Relaxed surfaces of PtNi2 (Immm)

Miller indices refer to the conventional cell with roughly a = 2.6 Å, b = 7.7 Å, c = 3.6 Å. A slab's termination, or an adsorbate's site, needn't be the most stable one. Unless it was free, the lattice is the bulk crystal's, which may come from another functional.

A (031) slab with O added as an adsorbate (Ni30OPt15, net moment 32.7 μB), relaxed in r2SCAN with the first 27 atoms held:
46
Lattice="3.9906 6.6236 0 -3.9906 6.6236 0 0 0 22.6605" pbc="T T F"
Ni 0 3.053 5.896
Ni -1.33 5.223 5.924
Ni 1.33 5.223 5.924
Pt -2.66 7.443 5.879
Pt 0 7.443 5.879
Pt 2.66 7.443 5.879
Ni -1.33 9.676 5.896
Ni 1.33 9.676 5.896
Ni 0 11.846 5.924
Ni -2.66 5.949 7.947
Ni 0 5.949 7.947
Ni 2.66 5.949 7.947
Ni 0 1.505 7.991
Pt -1.33 3.731 7.991
Pt 1.33 3.731 7.991
Ni -1.33 8.129 7.991
Ni 1.33 8.129 7.991
Pt 0 10.354 7.991
Ni -1.33 2.215 10.047
Ni 1.33 2.215 10.047
Ni 0 8.838 10.047
Pt 0 0 10.08
Ni 0 4.409 10.113
Pt -1.33 6.624 10.08
Pt 1.33 6.624 10.08
Ni -1.33 11.033 10.113
Ni 1.33 11.033 10.113
Pt 0.007 2.895 12.181
Ni -1.342 5.135 12.174
Ni 1.33 5.127 12.167
Ni -2.66 7.319 12.199
Ni -0.015 7.313 12.203
Ni 2.675 7.313 12.203
Pt -1.337 9.519 12.181
Pt 1.33 9.511 12.164
Ni 0.012 11.759 12.174
Ni 1.33 8.048 14.244
Ni -0.072 1.427 14.34
Ni -1.405 3.601 14.26
Ni 1.33 3.671 14.339
Pt -2.66 5.805 14.264
Pt 0 5.828 14.254
Pt 2.661 5.828 14.254
Ni -1.258 8.051 14.34
Ni 0.074 10.225 14.26
O -2.66 8.761 15.301

A (031) slab with O added as an adsorbate (Ni30OPt15, net moment 32.9 μB), relaxed in r2SCAN with the first 27 atoms held:
46
Lattice="3.9906 6.6236 0 -3.9906 6.6236 0 0 0 22.6605" pbc="T T F"
Ni 0 3.053 5.896
Ni -1.33 5.223 5.924
Ni 1.33 5.223 5.924
Pt -2.66 7.443 5.879
Pt 0 7.443 5.879
Pt 2.66 7.443 5.879
Ni -1.33 9.676 5.896
Ni 1.33 9.676 5.896
Ni 0 11.846 5.924
Ni -2.66 5.949 7.947
Ni 0 5.949 7.947
Ni 2.66 5.949 7.947
Ni 0 1.505 7.991
Pt -1.33 3.731 7.991
Pt 1.33 3.731 7.991
Ni -1.33 8.129 7.991
Ni 1.33 8.129 7.991
Pt 0 10.354 7.991
Ni -1.33 2.215 10.047
Ni 1.33 2.215 10.047
Ni 0 8.838 10.047
Pt 0 0 10.08
Ni 0 4.409 10.113
Pt -1.33 6.624 10.08
Pt 1.33 6.624 10.08
Ni -1.33 11.033 10.113
Ni 1.33 11.033 10.113
Pt 0.003 2.894 12.174
Ni -1.33 5.115 12.153
Ni 1.326 5.112 12.161
Ni -2.651 7.304 12.213
Ni -0.009 7.304 12.213
Ni 2.66 7.287 12.2
Pt -1.33 9.521 12.187
Pt 1.327 9.518 12.174
Ni 0.004 11.736 12.161
Ni -0.043 1.377 14.227
Pt 2.66 5.814 14.242
Ni 1.373 8 14.227
Ni -1.33 3.567 14.259
Pt -2.66 5.782 14.256
Pt -0.001 5.782 14.256
Ni 1.25 3.536 14.364
Ni -1.33 7.963 14.351
Ni 0.08 10.16 14.364
O -1.33 9.496 15.35
